Relaxed surfaces of As5Ni2Pt2 (P-6m2)

Miller indices refer to the conventional cell with roughly a = 3.7 Å, c = 12.7 Å. A slab's termination, or an adsorbate's site, needn't be the most stable one. Unless it was free, the lattice is the bulk crystal's, which may come from another functional.

A (0001) slab (As5Ni2Pt2), relaxed in r2SCAN:
9
Lattice="3.7751 0 0 -1.8875 3.2693 0 0 0 24.1755" pbc="T T F"
As 0 2.18 7.008
Pt 0 0 8.232
As 1.888 1.09 9.721
Ni 0 0 10.864
As 0 2.18 12.088
Ni 0 0 13.311
As 1.888 1.09 14.454
Pt 0 0 15.943
As 0 2.18 17.168
